Relaxed point defects in NaSiGe2P3 (Pmc21)

Each is one defect in a periodic cell, named by the atoms that it adds and removes. Nearby atoms may have rearranged, and its site needn't be the most stable one. Unless it was free, the lattice is the bulk crystal's, which may come from another functional.

One Ge vacancy (Ge15Na8P24Si8, charge +2), loosely relaxed in r2SCAN:
55
Lattice="7.1891 8.4182 0 7.1891 -8.4182 0 7.1891 0 -10.2482" pbc="T T T"
Si 14.419 -1.506 -10.189
Si 17.931 -1.506 -10.211
Si 10.798 -1.546 -10.125
Si 14.362 6.876 -10.129
Na 16.214 3.263 -9.442
Na 12.668 -5.279 -9.276
P 14.31 0.588 -9.301
P 18.009 0.558 -9.276
Na 12.563 3.099 -9.287
Na 16.189 -5.362 -9.227
P 7.185 0.511 -9.204
P 10.772 0.513 -9.208
P 14.55 -3.016 -8.559
P 10.717 5.352 -8.627
P 10.862 -3.096 -8.507
P 14.342 5.314 -8.519
Ge 16.147 0.369 -7.962
Ge 8.982 -0.038 -7.753
Ge 12.574 0.016 -7.766
Ge 19.764 0.001 -7.764
Ge 12.413 5.997 -7.057
Ge 8.989 -2.477 -7.025
Ge 12.756 -2.401 -7.024
P 12.567 -6.523 -6.371
P 8.982 1.878 -6.372
P 12.581 1.909 -6.366
P 16.168 1.883 -6.276
Si 10.819 -6.935 -4.988
Si 7.182 1.501 -5.043
Si 10.781 1.507 -5.038
Si 14.329 1.491 -4.985
Na 8.983 5.298 -4.175
Na 8.981 -3.125 -4.085
Na 12.542 -3.133 -4.094
P 3.577 -0.582 -4.095
P 7.178 -0.56 -4.141
P 10.788 -0.555 -4.138
P 14.388 -0.578 -4.101
Na 12.609 5.281 -4.1
P 7.19 -5.37 -3.388
P 10.763 -5.375 -3.394
P 7.17 3.062 -3.444
P 10.78 3.064 -3.433
Ge 5.397 -0.035 -2.667
Ge 8.983 0.01 -2.722
Ge 12.571 -0.024 -2.668
Ge 16.168 -0.032 -2.622
Ge 5.396 2.419 -1.978
Ge 8.97 2.434 -2.015
Ge 12.557 2.424 -1.965
Ge 8.978 -6.005 -1.929
P 8.979 -1.87 -1.311
P 5.402 -1.922 -1.228
P 12.573 -1.917 -1.238
P 8.986 6.477 -1.209

One Ge vacancy (Ge15Na8P24Si8, charge -2), loosely relaxed in r2SCAN:
55
Lattice="7.1891 8.4182 0 7.1891 -8.4182 0 7.1891 0 -10.2482" pbc="T T T"
Si 10.781 -1.537 -10.174
Si 14.379 6.882 -10.174
Si 14.367 -1.623 -10.079
Si 17.983 -1.624 -10.078
Na 12.553 -5.353 -9.259
Na 12.614 3.067 -9.268
Na 16.179 -5.259 -9.166
P 7.177 0.51 -9.227
P 10.796 0.509 -9.226
Na 16.168 2.953 -9.19
P 14.425 0.436 -9.146
P 17.922 0.436 -9.148
P 14.327 -3.204 -8.586
P 10.741 -3.096 -8.577
P 10.835 5.212 -8.585
P 14.417 5.323 -8.578
Ge 12.598 -0.085 -7.772
Ge 19.751 -0.081 -7.776
Ge 8.987 -0.036 -7.8
Ge 16.174 -0.269 -7.527
Ge 12.567 5.862 -7.151
Ge 12.593 -2.561 -7.149
Ge 8.983 -2.476 -7.112
P 12.588 -6.572 -6.378
P 12.575 1.848 -6.381
P 8.987 1.858 -6.372
P 16.174 1.964 -6.387
Si 10.755 -6.838 -5.064
Si 14.404 1.58 -5.062
Si 7.19 1.522 -5.034
Si 10.785 1.524 -5.035
Na 8.988 5.438 -4.501
Na 12.55 -3.01 -4.159
Na 12.622 5.41 -4.163
Na 8.986 -3.052 -4.147
P 3.586 -0.47 -4.115
P 14.385 -0.471 -4.112
P 7.203 -0.492 -4.044
P 10.771 -0.491 -4.048
P 7.203 3.136 -3.479
P 10.771 3.138 -3.479
P 7.178 -5.293 -3.437
P 10.793 -5.291 -3.441
Ge 16.175 0.051 -2.653
Ge 8.989 0.041 -2.564
Ge 5.376 0.066 -2.638
Ge 12.595 0.066 -2.636
Ge 8.988 -5.897 -1.97
Ge 5.41 2.534 -1.991
Ge 12.561 2.535 -1.986
Ge 8.988 2.55 -1.985
P 5.398 -1.845 -1.259
P 12.573 -1.846 -1.257
P 8.986 6.549 -1.284
P 8.986 -1.9 -1.209

One Ge vacancy (Ge15Na8P24Si8, charge -4), loosely relaxed in r2SCAN:
55
Lattice="7.1891 8.4182 0 7.1891 -8.4182 0 7.1891 0 -10.2482" pbc="T T T"
Si 14.395 -1.551 -10.165
Si 17.962 -1.553 -10.166
Si 10.789 -1.482 -10.083
Si 14.379 6.934 -10.083
P 7.096 0.553 -9.307
P 10.883 0.554 -9.306
Na 12.602 -5.419 -9.22
P 14.418 0.469 -9.156
P 17.941 0.464 -9.153
Na 12.562 2.989 -9.228
Na 16.195 3.089 -9.187
Na 8.988 2.782 -9.07
P 10.808 -3.133 -8.605
P 14.392 -3.14 -8.584
P 10.774 5.278 -8.582
P 14.362 5.279 -8.606
Ge 12.52 -0.044 -7.832
Ge 12.652 8.371 -7.832
Ge 16.177 -0.13 -7.732
Ge 8.987 -1.923 -7.537
Ge 16.176 -2.588 -7.103
Ge 12.564 -2.512 -7.142
Ge 12.605 5.903 -7.142
P 12.602 -6.585 -6.354
P 8.992 1.785 -6.415
P 12.571 1.833 -6.352
P 16.177 1.819 -6.344
Si 7.291 1.556 -5.073
Si 10.692 1.555 -5.072
Si 10.806 -6.908 -5.02
Si 14.363 1.511 -5.013
Na 8.976 -3.008 -4.691
Na 12.557 -3.007 -4.121
P 7.185 -0.474 -4.076
P 10.793 -0.476 -4.075
Na 9.001 5.349 -4.092
Na 12.605 5.404 -4.116
P 3.598 -0.493 -4.01
P 14.38 -0.495 -4.007
P 10.785 -5.302 -3.452
P 7.192 -5.303 -3.443
P 7.17 3.108 -3.437
P 10.811 3.106 -3.435
Ge 8.99 -8.367 -2.55
Ge 8.989 0.018 -2.643
Ge 12.55 0.05 -2.573
Ge 5.427 0.053 -2.577
Ge 8.992 -5.871 -1.956
Ge 8.99 2.502 -1.992
Ge 5.392 2.541 -1.943
Ge 12.585 2.536 -1.936
P 5.423 -1.89 -1.254
P 12.557 -1.894 -1.252
P 8.989 -1.906 -1.248
P 8.99 6.548 -1.178

One Ge vacancy (Ge15Na8P24Si8, charge +1, atomic moments summing to 0.5 μB), relaxed in r2SCAN:
55
Lattice="7.1891 8.4182 0 7.1891 -8.4182 0 7.1891 0 -10.2482" pbc="T T T"
Si 17.97 -1.598 -10.197
Si 14.416 -1.348 -10.166
Si 10.805 -1.506 -10.142
Si 14.376 6.862 -10.147
Na 12.674 3.163 -9.458
P 14.283 0.773 -9.379
P 10.707 0.575 -9.278
Na 12.48 -5.444 -9.237
Na 16.213 -5.297 -9.198
P 17.887 0.384 -9.161
P 7.123 0.485 -9.198
Na 16.251 3.116 -9.245
P 10.893 5.207 -8.68
P 10.968 -3.021 -8.516
P 14.45 5.308 -8.539
P 14.925 -2.355 -8.183
Ge 15.922 -0.095 -7.943
Ge 12.536 0.178 -7.86
Ge 8.965 -0.034 -7.788
Ge 12.537 8.296 -7.735
Ge 9.076 -2.466 -7.062
Ge 12.568 5.858 -7.093
Ge 12.718 -2.173 -6.994
P 12.539 -6.619 -6.368
P 16.121 1.65 -6.381
P 8.968 1.856 -6.375
P 12.561 1.985 -6.354
Si 10.755 -7.025 -5.037
Si 7.17 1.476 -5.048
Si 10.772 1.521 -5.037
Si 14.323 1.472 -5.015
Na 8.949 -3.104 -4.124
Na 12.528 -3.128 -4.121
P 7.187 -0.566 -4.117
P 14.361 -0.568 -4.069
P 10.79 -0.538 -4.121
Na 8.961 5.321 -4.12
Na 12.59 5.285 -4.132
P 3.576 -0.62 -4.049
P 10.724 -5.399 -3.5
P 7.165 3.059 -3.471
P 7.178 -5.365 -3.434
P 10.761 3.086 -3.44
Ge 8.989 0.013 -2.689
Ge 5.402 -0.039 -2.648
Ge 12.563 -0.008 -2.636
Ge 16.158 -0.019 -2.608
Ge 8.97 -5.971 -1.967
Ge 5.345 2.443 -2.046
Ge 8.962 2.459 -1.991
Ge 12.557 2.462 -1.98
P 8.961 -1.872 -1.273
P 12.587 -1.936 -1.261
P 5.432 -1.919 -1.19
P 8.999 6.486 -1.215

One Ge vacancy (Ge15Na8P24Si8, charge -1, atomic moments summing to 0.5 μB), relaxed in r2SCAN:
55
Lattice="7.1891 8.4182 0 7.1891 -8.4182 0 7.1891 0 -10.2482" pbc="T T T"
Si 10.785 -1.539 -10.166
Si 14.374 6.88 -10.166
Si 14.384 -1.549 -10.13
Si 17.965 -1.547 -10.129
Na 12.54 -5.405 -9.279
Na 12.633 3.012 -9.279
Na 16.176 -5.322 -9.218
P 7.178 0.496 -9.211
P 10.797 0.497 -9.212
Na 16.176 2.955 -9.211
P 14.442 0.457 -9.124
P 17.908 0.459 -9.124
P 14.338 -3.187 -8.653
P 10.824 5.229 -8.656
P 10.776 -3.117 -8.577
P 14.381 5.303 -8.575
Ge 12.605 -0.071 -7.766
Ge 19.745 -0.067 -7.766
Ge 8.989 -0.048 -7.78
Ge 16.175 -0.262 -7.509
Ge 8.985 -2.496 -7.1
Ge 12.641 -2.529 -7.121
Ge 12.514 5.893 -7.121
P 12.578 -6.565 -6.373
P 8.984 1.859 -6.375
P 12.584 1.851 -6.374
P 16.174 1.945 -6.382
Si 10.753 -6.845 -5.045
Si 7.185 1.528 -5.037
Si 10.786 1.53 -5.038
Si 14.408 1.573 -5.044
Na 8.992 5.429 -4.423
Na 8.991 -3.055 -4.138
Na 12.55 -3.023 -4.139
P 3.585 -0.477 -4.093
P 7.197 -0.492 -4.061
P 10.775 -0.49 -4.064
P 14.387 -0.478 -4.092
Na 12.612 5.392 -4.139
P 7.196 3.141 -3.482
P 10.776 3.139 -3.481
P 7.183 -5.287 -3.435
P 10.79 -5.287 -3.438
Ge 16.175 0.047 -2.629
Ge 5.383 0.062 -2.636
Ge 8.987 0.064 -2.602
Ge 12.588 0.062 -2.637
Ge 8.988 -5.899 -1.974
Ge 5.407 2.529 -1.995
Ge 12.564 2.529 -1.993
Ge 8.985 2.556 -1.997
P 5.399 -1.857 -1.256
P 8.986 -1.87 -1.25
P 12.571 -1.856 -1.256
P 8.985 6.533 -1.265

One Si vacancy (Ge16Na8P24Si7, charge +2), relaxed in r2SCAN:
55
Lattice="7.1891 8.4182 0 7.1891 -8.4182 0 7.1891 0 -10.2482" pbc="T T T"
Si 10.859 -1.413 -10.116
Si 17.903 -1.415 -10.127
Si 14.381 6.914 -10.13
Na 12.557 -5.375 -9.263
Na 16.2 -5.377 -9.255
Na 12.537 3.164 -9.321
Na 16.241 3.181 -9.339
P 7.187 0.546 -9.213
P 10.915 0.588 -9.125
P 17.84 0.587 -9.137
P 10.816 -3.04 -8.569
P 10.752 5.375 -8.581
P 14.377 5.346 -8.541
P 14.374 -3.398 -8.142
Ge 15.952 0.007 -7.762
Ge 9.01 0.006 -7.741
Ge 12.783 0.003 -7.733
Ge 19.739 0.007 -7.745
Ge 12.603 -2.411 -7.156
Ge 16.148 -2.4 -7.191
Ge 9.006 -2.453 -7.097
Ge 12.559 5.968 -7.1
P 12.565 -6.523 -6.352
P 8.999 1.895 -6.35
P 12.63 1.894 -6.339
P 16.12 1.891 -6.345
Si 10.771 -6.923 -5.039
Si 7.186 1.529 -5.038
Si 10.791 1.504 -5.031
Si 14.378 1.538 -4.952
Na 8.969 -3.083 -4.133
Na 12.567 -3.071 -4.071
P 3.56 -0.559 -4.1
P 10.818 -0.554 -4.104
P 7.188 -0.532 -4.127
Na 8.996 5.347 -4.095
Na 12.611 5.344 -4.117
P 14.377 -0.531 -4.038
P 10.759 -5.33 -3.452
P 7.185 3.112 -3.461
P 10.804 3.102 -3.45
P 7.193 -5.31 -3.366
Ge 5.381 0.013 -2.692
Ge 8.997 0.017 -2.699
Ge 12.571 0.016 -2.616
Ge 16.186 0.012 -2.616
Ge 9.006 -5.956 -1.958
Ge 5.387 2.458 -2.039
Ge 8.985 2.461 -2.044
Ge 12.562 2.468 -1.964
P 12.524 -1.865 -1.19
P 9.05 6.552 -1.186
P 5.598 -1.726 -1.076
P 8.79 -1.731 -1.093
P 7.203 -0.403 -0.295

One Si vacancy (Ge16Na8P24Si7, charge -2), loosely relaxed in r2SCAN:
55
Lattice="7.1891 8.4182 0 7.1891 -8.4182 0 7.1891 0 -10.2482" pbc="T T T"
Si 14.405 6.919 -10.113
Si 10.798 -1.579 -10.043
P 17.999 0.541 -9.362
Na 12.388 -5.317 -9.292
Na 15.979 -5.213 -9.345
P 14.298 0.894 -9.349
P 13.955 -2.852 -9.158
P 7.177 0.547 -9.168
P 10.738 0.518 -9.199
Na 12.532 3.159 -9.168
Na 16.009 3.178 -9.197
P 17.859 -3.035 -8.71
P 14.269 5.41 -8.465
P 10.622 -3.06 -8.392
Ge 16.048 0.104 -8.11
Ge 12.671 0.091 -7.897
Ge 19.698 -0.018 -7.799
Ge 8.965 0.002 -7.715
Ge 15.817 -2.331 -7.637
Ge 12.614 -2.399 -7.237
Ge 12.374 5.976 -7.09
Ge 8.841 -2.404 -6.946
P 12.628 1.897 -6.355
P 12.607 -6.603 -6.297
P 16.293 1.723 -6.345
P 8.992 1.871 -6.279
Si 14.45 1.463 -5.071
Si 10.855 1.516 -5.009
Si 10.864 -7.056 -4.94
Si 7.203 1.451 -4.931
Na 9.03 5.263 -4.581
Na 12.631 -3.103 -4.213
Na 5.488 -3.085 -4.054
P 14.468 -0.575 -4.104
P 10.851 -0.534 -4.143
Na 9.092 -3.093 -3.984
P 3.727 -0.634 -3.855
P 7.212 -0.558 -3.93
P 7.265 -5.372 -3.482
P 10.845 -5.415 -3.418
P 7.228 3.066 -3.377
P 10.831 3.095 -3.429
Ge 12.653 -0.021 -2.692
Ge 9.094 -0.064 -2.586
Ge 9.03 8.378 -2.581
Ge 5.543 -0.073 -2.278
Ge 9.024 -5.973 -1.974
Ge 12.659 2.445 -2.014
Ge 9.063 2.422 -1.948
Ge 5.433 2.494 -1.882
P 9.061 -1.952 -1.313
P 12.688 -1.899 -1.274
P 9.023 6.481 -1.172
P 5.573 -2.116 -0.815
Si 10.798 -1.523 -0.092

One Si vacancy (Ge16Na8P24Si7, charge -4), relaxed in r2SCAN:
55
Lattice="7.1891 8.4182 0 7.1891 -8.4182 0 7.1891 0 -10.2482" pbc="T T T"
Si 14.379 6.936 -10.154
P 10.775 0.498 -9.262
P 17.981 0.496 -9.26
P 14.38 0.73 -9.306
Na 12.618 -5.287 -9.223
Na 16.134 -5.288 -9.227
P 7.19 0.538 -9.177
Na 12.642 3.066 -9.176
Na 16.111 3.066 -9.18
P 14.375 -3.113 -8.666
P 10.778 -3.079 -8.595
P 10.788 5.343 -8.594
P 14.376 5.383 -8.543
Ge 12.7 -0.049 -7.931
Ge 16.057 -0.049 -7.929
Ge 9.024 -0.031 -7.776
Ge 19.734 -0.031 -7.776
Ge 12.667 -2.543 -7.174
Ge 16.085 -2.545 -7.177
Ge 9.02 -2.477 -7.096
Ge 12.545 5.942 -7.091
P 12.557 1.855 -6.41
P 16.197 1.856 -6.409
P 12.584 -6.57 -6.326
P 8.988 1.85 -6.331
Si 14.377 1.545 -5.11
Si 10.753 -6.898 -5.027
Si 7.193 1.483 -4.979
Si 10.814 1.517 -5.027
Na 12.571 -3.048 -4.218
Na 9.006 5.381 -4.216
P 3.598 -0.495 -4.093
P 10.784 -0.499 -4.094
P 14.377 -0.488 -4.123
Na 9.02 -3.012 -4.011
P 7.191 -0.522 -3.991
Na 12.545 5.407 -4.009
P 7.189 -5.32 -3.48
P 10.801 -5.333 -3.426
P 7.19 3.077 -3.401
P 10.766 3.086 -3.428
Ge 12.586 0.022 -2.658
Ge 16.17 0.027 -2.661
Ge 5.367 -0.064 -2.521
Ge 9.017 -0.065 -2.522
Ge 8.974 -5.913 -1.989
Ge 12.593 2.499 -1.99
Ge 5.39 2.444 -1.932
Ge 8.992 2.44 -1.936
P 5.386 -1.947 -1.221
P 8.987 -1.946 -1.222
P 12.621 -1.865 -1.235
P 8.945 6.558 -1.24
Si 3.636 -1.551 -0.006
Si 10.737 -1.552 -0.008

One Si vacancy (Ge16Na8P24Si7, charge +1, atomic moments summing to 0.5 μB), loosely relaxed in r2SCAN:
55
Lattice="7.1891 8.4182 0 7.1891 -8.4182 0 7.1891 0 -10.2482" pbc="T T T"
P 14.375 -1.42 -10.185
Si 10.843 -1.466 -10.14
Si 17.912 -1.466 -10.143
Si 14.381 6.953 -10.131
Na 12.538 3.198 -9.26
Na 16.223 3.199 -9.267
Na 12.552 -5.331 -9.235
Na 16.213 -5.33 -9.236
P 7.188 0.582 -9.211
P 10.973 0.566 -9.178
P 17.78 0.566 -9.181
P 14.378 -3.043 -8.714
P 10.809 -3.022 -8.549
P 10.758 5.399 -8.549
P 14.376 5.403 -8.528
Ge 9.044 0.024 -7.773
Ge 19.708 0.025 -7.775
Ge 12.812 -0.013 -7.711
Ge 15.939 -0.012 -7.715
Ge 12.658 -2.496 -7.135
Ge 16.097 -2.495 -7.135
Ge 9.012 -2.416 -7.081
Ge 12.552 6.006 -7.079
P 12.559 -6.505 -6.365
P 9.005 1.915 -6.366
P 12.613 1.899 -6.331
P 16.141 1.897 -6.331
Si 7.188 1.536 -5.055
Si 10.778 -6.879 -5.012
Si 10.786 1.539 -5.014
Si 14.377 1.583 -4.95
Na 8.995 -3.084 -4.171
Na 12.588 5.334 -4.173
Na 12.597 -3.039 -4.121
P 3.579 -0.505 -4.058
P 7.187 -0.516 -4.138
P 10.798 -0.503 -4.061
Na 8.976 5.379 -4.117
P 14.377 -0.46 -4.012
P 7.188 3.105 -3.457
P 7.19 -5.266 -3.358
P 10.792 -5.302 -3.411
P 10.779 3.115 -3.412
Ge 5.416 0.029 -2.658
Ge 8.961 0.025 -2.659
Ge 8.996 -8.34 -2.586
Ge 12.567 0.081 -2.587
Ge 5.418 2.486 -1.982
Ge 8.96 2.483 -1.988
Ge 9.013 -5.88 -1.932
Ge 12.558 2.54 -1.929
P 5.442 -1.899 -1.256
P 8.931 -1.899 -1.254
P 12.553 -1.825 -1.201
P 9.017 6.589 -1.202

One Si vacancy (Ge16Na8P24Si7, charge -1, atomic moments summing to 0.5 μB), loosely relaxed in r2SCAN:
55
Lattice="7.1891 8.4182 0 7.1891 -8.4182 0 7.1891 0 -10.2482" pbc="T T T"
Si 10.769 -1.62 -10.07
Si 14.371 6.889 -10.114
P 14.375 0.778 -9.36
Na 12.397 -5.329 -9.289
Na 15.965 -5.228 -9.33
P 18.023 0.582 -9.279
Na 16.038 3.16 -9.254
P 13.95 -2.883 -9.2
P 7.173 0.52 -9.175
P 10.749 0.478 -9.23
Na 12.494 3.128 -9.185
P 17.849 -3.022 -8.698
P 14.255 5.372 -8.47
P 10.607 -3.097 -8.417
Ge 16.11 0.076 -8.006
Ge 12.671 0.009 -7.921
Ge 19.728 -0.027 -7.757
Ge 8.973 -0.032 -7.738
Ge 15.809 -2.376 -7.602
Ge 12.609 -2.469 -7.272
Ge 12.38 5.956 -7.074
Ge 8.839 -2.436 -6.955
P 12.657 1.848 -6.404
P 12.61 -6.589 -6.295
P 16.288 1.757 -6.324
P 8.992 1.851 -6.316
Si 10.858 1.5 -5.063
Si 14.448 1.465 -5.058
Si 10.872 -7.034 -4.928
Si 7.207 1.469 -4.947
Na 9.049 5.304 -4.485
Na 12.639 -3.115 -4.264
Na 5.496 -3.067 -4.064
P 14.469 -0.57 -4.093
P 10.867 -0.537 -4.138
Na 9.057 -3.06 -3.956
P 7.225 -0.536 -3.936
P 3.729 -0.615 -3.845
P 7.265 -5.366 -3.472
P 10.862 3.102 -3.501
P 10.844 -5.406 -3.389
P 7.23 3.087 -3.398
Ge 12.656 0 -2.683
Ge 1.837 -0.035 -2.569
Ge 9.11 0.047 -2.634
Ge 5.55 -0.074 -2.282
Ge 9.016 -5.977 -1.96
Ge 9.098 2.505 -2
Ge 12.644 2.473 -2.019
Ge 5.455 2.502 -1.882
P 12.627 -1.889 -1.278
P 8.945 -1.704 -1.167
P 8.985 6.467 -1.194
P 5.545 -2.157 -0.854
Si 10.804 -1.447 -0.017

One Si vacancy (Ge16Na8P24Si7, charge -3, atomic moments summing to 0.5 μB), loosely relaxed in r2SCAN:
55
Lattice="7.1891 8.4182 0 7.1891 -8.4182 0 7.1891 0 -10.2482" pbc="T T T"
Si 14.373 6.955 -10.161
P 14.365 0.746 -9.353
Na 12.519 -5.323 -9.251
P 10.759 0.507 -9.275
P 17.973 0.511 -9.293
Na 16.147 -5.3 -9.239
P 7.177 0.557 -9.184
Na 12.624 3.099 -9.179
Na 16.08 3.117 -9.2
P 10.761 -3.045 -8.565
P 10.77 5.371 -8.607
P 14.357 5.402 -8.551
P 14.349 -3.201 -8.445
Ge 12.68 0.029 -7.961
Ge 16.056 0.035 -7.977
Ge 9.005 -0.026 -7.778
Ge 19.723 -0.025 -7.786
Ge 16.134 -2.39 -7.194
Ge 8.981 -2.466 -7.078
Ge 12.583 -2.388 -7.139
Ge 12.529 5.951 -7.095
P 16.213 1.842 -6.39
P 12.569 1.856 -6.397
P 12.586 -6.575 -6.329
P 8.985 1.852 -6.337
Si 14.393 1.52 -5.093
Si 10.778 -6.936 -5.011
Si 7.195 1.473 -4.98
Si 10.811 1.51 -5.026
Na 9.017 5.33 -4.252
Na 12.579 -3.071 -4.151
P 3.624 -0.538 -4.068
P 10.792 -0.516 -4.104
P 14.392 -0.52 -4.126
Na 9.045 -3.047 -4.006
P 7.198 -0.541 -4.004
Na 12.575 5.393 -4.023
P 7.211 -5.338 -3.479
P 10.809 -5.359 -3.423
P 7.2 3.059 -3.397
P 10.794 3.085 -3.438
Ge 12.597 0.017 -2.675
Ge 16.182 -0.004 -2.659
Ge 5.395 -0.092 -2.504
Ge 9.023 -0.072 -2.547
Ge 8.989 -5.954 -1.985
Ge 9.02 2.428 -1.951
Ge 12.612 2.486 -1.995
Ge 5.399 2.415 -1.933
P 12.625 -1.864 -1.253
P 5.397 -1.97 -1.188
P 8.998 -1.96 -1.246
P 8.943 6.533 -1.234
Si 3.626 -1.551 -0.01
Si 10.745 -1.542 -0.038

One P vacancy (Ge16Na8P23Si8, charge +1), relaxed in r2SCAN:
55
Lattice="7.1891 8.4182 0 7.1891 -8.4182 0 7.1891 0 -10.2482" pbc="T T T"
Si 10.79 -1.514 -10.2
Si 17.906 -1.533 -10.109
Si 14.202 -1.382 -10.118
Si 14.357 6.875 -10.116
Na 12.53 -5.482 -9.262
P 14.425 0.738 -9.325
Na 9.101 3.005 -9.254
Na 12.598 3.218 -9.336
Na 16.239 3.173 -9.332
P 7.208 0.493 -9.163
P 10.79 0.524 -9.239
P 17.978 0.514 -9.191
P 11.035 -3.083 -8.617
P 14.441 5.328 -8.502
P 10.641 5.359 -8.469
Ge 13.311 -2.299 -7.913
Ge 12.669 0.117 -7.879
Ge 16.129 0.071 -7.801
Ge 9.034 -0.059 -7.747
Ge 12.578 8.364 -7.737
Ge 9.166 -2.493 -7.042
Ge 12.585 5.927 -7.011
Ge 16.15 -2.304 -6.876
P 12.56 -6.559 -6.36
P 8.987 1.846 -6.356
P 16.116 1.929 -6.361
P 12.547 1.859 -6.321
Si 10.732 -6.89 -5.048
Si 7.178 1.493 -5.035
Si 10.751 1.451 -4.995
Si 14.348 1.497 -4.996
Na 12.563 -3.117 -4.46
P 3.525 -0.533 -4.153
P 7.169 -0.555 -4.116
P 14.333 -0.565 -4.067
Na 12.557 5.286 -4.076
Na 8.933 -3.099 -4.045
P 10.751 -0.594 -4.033
Na 8.97 5.288 -3.951
P 10.747 -5.317 -3.463
P 7.166 3.076 -3.46
P 7.15 -5.36 -3.4
P 10.769 3.036 -3.421
Ge 5.341 0.03 -2.733
Ge 8.927 -0.04 -2.597
Ge 12.547 -0.039 -2.591
Ge 16.145 -0.008 -2.643
Ge 8.971 -5.961 -1.976
Ge 8.951 2.446 -1.981
Ge 5.355 2.468 -2.023
Ge 12.55 2.427 -1.946
P 5.355 -1.83 -1.32
P 12.533 -1.949 -1.183
P 8.959 6.509 -1.219
P 8.864 -1.928 -1.126

One P vacancy (Ge16Na8P23Si8, charge +3), relaxed in r2SCAN:
55
Lattice="7.1891 8.4182 0 7.1891 -8.4182 0 7.1891 0 -10.2482" pbc="T T T"
Si 18.005 -1.467 -10.192
Si 14.505 -1.517 -10.139
Si 11.27 -1.486 -9.76
Na 12.616 -5.274 -9.254
P 10.807 0.623 -9.253
P 14.465 0.568 -9.259
P 17.998 0.59 -9.264
P 7.224 0.712 -9.252
Na 16.229 3.068 -9.346
Na 16.23 -5.253 -9.165
Na 12.716 3.19 -9.24
P 14.571 5.486 -8.859
P 10.851 5.371 -8.632
P 10.767 -3.12 -8.456
P 14.478 -3.052 -8.528
Ge 16.237 0.017 -7.781
Ge 19.789 0.034 -7.85
Ge 8.99 0.056 -7.803
Ge 12.672 0.082 -7.828
Ge 12.753 5.985 -7.336
Ge 8.921 -2.377 -7.121
Ge 12.666 -2.369 -7.149
Ge 16.303 -2.413 -7.093
P 8.915 1.911 -6.355
P 12.467 -6.628 -6.261
P 12.58 1.893 -6.337
P 16.175 1.865 -6.286
Si 10.726 1.517 -5.056
Si 7.124 1.463 -5.005
Si 14.367 1.478 -4.993
Si 10.685 -7.055 -4.891
Na 12.479 5.352 -4.386
Na 8.905 5.193 -4.307
Na 8.924 -3.089 -4.175
P 10.707 -0.549 -4.184
Na 12.547 -3.09 -4.146
P 7.103 -0.582 -4.068
P 14.327 -0.56 -4.014
P 3.441 -0.645 -3.756
P 10.739 3.096 -3.475
P 7.094 -5.295 -3.429
P 7.119 3.05 -3.425
P 10.77 -5.379 -3.346
Ge 8.945 -0.009 -2.686
Ge 12.453 0.008 -2.714
Ge 5.372 -0.054 -2.529
Ge 8.884 -6.281 -2.385
Ge 8.735 8.075 -2.264
Ge 8.955 2.448 -2.011
Ge 12.464 2.437 -1.985
Ge 5.407 2.4 -1.902
P 9.051 -1.905 -1.282
P 12.594 -1.853 -1.3
P 5.482 -1.976 -1.153
Si 7.218 7.161 -0.107

One P vacancy (Ge16Na8P23Si8, charge -1), loosely relaxed in r2SCAN:
55
Lattice="7.1891 8.4182 0 7.1891 -8.4182 0 7.1891 0 -10.2482" pbc="T T T"
Si 10.722 -1.511 -10.201
Si 18.068 -1.502 -10.186
Si 14.427 6.977 -10.189
Si 14.392 -1.484 -10.147
P 10.553 0.532 -9.25
Na 12.544 -5.276 -9.229
Na 16.229 -5.273 -9.226
P 18.221 0.539 -9.224
P 14.387 0.556 -9.223
Na 12.567 3.065 -9.24
Na 16.195 3.067 -9.24
P 14.371 5.257 -8.687
P 10.752 -3.045 -8.577
P 10.823 5.375 -8.569
P 14.38 -3.031 -8.54
Ge 8.544 -0.058 -7.829
Ge 12.475 0.01 -7.823
Ge 16.287 0.009 -7.814
Ge 5.764 -0.034 -7.721
Ge 8.889 -2.495 -7.154
Ge 12.537 -2.421 -7.109
Ge 16.221 -2.425 -7.111
Ge 12.667 5.927 -7.135
P 8.95 1.831 -6.367
P 12.555 1.873 -6.37
P 16.203 1.872 -6.363
P 12.596 -6.556 -6.323
Si 14.378 1.483 -5.062
Si 10.796 -6.899 -5
Si 10.756 1.507 -5.035
Si 7.193 1.567 -4.977
Na 8.983 -3.06 -4.156
Na 9.018 5.323 -4.168
Na 12.557 -3.093 -4.147
P 14.382 -0.556 -4.124
P 3.617 -0.527 -4.083
P 10.764 -0.528 -4.089
Na 12.588 5.353 -4.147
P 7.191 -0.484 -4.044
P 7.19 -5.363 -3.462
P 10.751 -5.335 -3.389
P 7.194 3.129 -3.38
P 10.805 3.077 -3.424
Ge 12.585 -0.038 -2.653
Ge 16.176 -0.052 -2.642
Ge 5.388 0.048 -2.611
Ge 8.999 0.051 -2.612
Ge 8.934 -6.001 -1.957
Ge 12.618 2.429 -1.977
Ge 5.377 2.504 -1.937
Ge 9.015 2.511 -1.942
P 12.61 -1.97 -1.306
P 9.006 6.404 -1.331
P 5.395 -1.854 -1.219
P 9.021 -1.848 -1.212
